Relaxed structures: PdPtNi2Si4

The Pd and Pt atoms of PdPtNi2Si4 were arranged in different patterns on the sites that they share. All patterns used one cell of 24 atoms with 6 of these sites, and the atoms and the lattice relaxed.

PdPtNi2Si4 (P1), relaxed in r2SCAN:
24
Lattice="5.3271 -3.452 -0.0019 -0.041 3.4509 5.8551 -5.3667 -3.4509 5.8576" pbc="T T T"
Ni 0.02 -0.863 1.812
Si 1.558 -2.588 2.459
Si -1.613 -0.864 3.394
Si 3.714 -0.865 3.392
Ni -0.058 -2.588 4.046
Ni -0.058 0.863 4.046
Pt -2.704 -2.59 4.699
Pt 2.622 -2.591 4.697
Pt 2.622 0.86 4.696
Si 0.818 -4.315 5.384
Si 0.817 -0.863 5.384
Si 0.817 2.588 5.384
Si -0.889 -6.04 6.33
Si -0.889 -2.588 6.33
Si -0.89 0.863 6.33
Pd -2.698 -4.313 7.012
Pd -2.698 -0.862 7.011
Pd 2.628 -0.863 7.009
Ni -0.02 -4.315 7.667
Ni -0.021 -0.863 7.667
Si -3.81 -2.588 8.317
Si 1.517 -2.588 8.315
Si -1.654 -0.864 9.249
Ni -0.098 -2.588 9.901

PdPtNi2Si4 (P1), relaxed in PBEsol:
24
Lattice="5.3103 -3.447 -0.0033 -0.0421 3.4466 5.8167 -5.351 -3.4453 5.8196" pbc="T T T"
Ni 0.028 -0.862 1.809
Si 1.559 -2.584 2.432
Si -1.612 -0.862 3.377
Si 3.698 -0.863 3.374
Ni -0.067 -2.584 4.008
Ni -0.068 0.863 4.009
Pt -2.707 -2.586 4.68
Pt 2.603 -2.587 4.677
Pt 2.602 0.86 4.677
Si 0.815 -4.308 5.335
Si 0.814 -0.862 5.335
Si 0.814 2.584 5.335
Si -0.891 -6.03 6.305
Si -0.891 -2.584 6.305
Si -0.892 0.863 6.306
Pd -2.681 -4.306 6.954
Pd -2.681 -0.86 6.955
Pd 2.629 -0.86 6.951
Ni -0.013 -4.308 7.626
Ni -0.013 -0.861 7.626
Si 1.517 -2.584 8.249
Si -3.793 -2.583 8.252
Si -1.654 -0.862 9.194
Ni -0.109 -2.583 9.825

PdPtNi2Si4 (P1), P1 order with 67% unlike pairs, relaxed in PBEsol:
24
Lattice="5.3157 -3.4391 -0.0017 -0.0411 3.4373 5.8219 -5.3569 -3.4409 5.8267" pbc="T T T"
Ni 0.037 -0.858 1.817
Si 1.572 -2.555 2.45
Si 3.708 -0.888 3.366
Si -1.602 -0.84 3.389
Ni -0.06 -2.581 4.019
Ni -0.075 0.864 4.021
Pt -2.703 -2.556 4.674
Pd 2.595 -2.588 4.706
Pt 2.607 0.835 4.675
Si 0.811 -4.313 5.333
Si 0.826 2.578 5.34
Si 0.805 -0.855 5.352
Si -0.894 -6.03 6.3
Si -0.884 -2.576 6.309
Si -0.9 0.869 6.318
Pd -2.675 -4.276 6.949
Pd -2.683 -0.88 6.959
Pt 2.621 -0.865 6.981
Ni -0.01 -4.307 7.623
Ni -0.023 -0.853 7.643
Si -3.8 -2.581 8.268
Si 1.528 -2.6 8.256
Si -1.66 -0.864 9.209
Ni -0.107 -2.593 9.824

PdPtNi2Si4 (P1), P1 order with 33% unlike pairs, relaxed in r2SCAN:
24
Lattice="5.3318 -3.4438 -0.0029 -0.04 3.446 5.8613 -5.372 -3.4419 5.8605" pbc="T T T"
Ni 0.025 -0.871 1.817
Si 1.582 -2.561 2.459
Si -1.611 -0.883 3.395
Si 3.709 -0.859 3.401
Ni -0.06 -2.564 4.044
Ni -0.06 0.855 4.047
Pd -2.717 -2.584 4.713
Pt 2.623 -2.624 4.696
Pt 2.632 0.904 4.698
Si 0.805 -4.298 5.385
Si 0.829 -0.856 5.39
Si 0.814 2.575 5.393
Si -0.894 -6.031 6.332
Si -0.878 -2.576 6.334
Si -0.903 0.866 6.328
Pd -2.693 -4.26 7.015
Pd -2.699 -0.898 7.01
Pt 2.623 -0.858 7.025
Ni -0.023 -4.31 7.672
Ni -0.021 -0.843 7.67
Si -3.821 -2.579 8.329
Si 1.527 -2.603 8.326
Si -1.636 -0.834 9.248
Ni -0.094 -2.586 9.912

PdPtNi2Si4 (P1), P1 order with 33% unlike pairs, relaxed in PBEsol:
24
Lattice="5.317 -3.4384 -0.0046 -0.0414 3.4411 5.8242 -5.3584 -3.4355 5.8239" pbc="T T T"
Ni 0.032 -0.868 1.814
Si 1.581 -2.557 2.434
Si -1.61 -0.882 3.382
Si 3.695 -0.856 3.384
Ni -0.068 -2.563 4.008
Ni -0.07 0.857 4.012
Pd -2.721 -2.58 4.694
Pt 2.607 -2.617 4.676
Pt 2.613 0.901 4.68
Si 0.806 -4.294 5.337
Si 0.824 -0.855 5.338
Si 0.812 2.575 5.346
Si -0.895 -6.016 6.309
Si -0.882 -2.571 6.306
Si -0.902 0.863 6.305
Pd -2.678 -4.254 6.96
Pd -2.682 -0.893 6.956
Pt 2.623 -0.856 6.968
Ni -0.017 -4.299 7.632
Ni -0.013 -0.845 7.631
Si -3.805 -2.573 8.267
Si 1.526 -2.599 8.265
Si -1.64 -0.831 9.195
Ni -0.105 -2.579 9.838
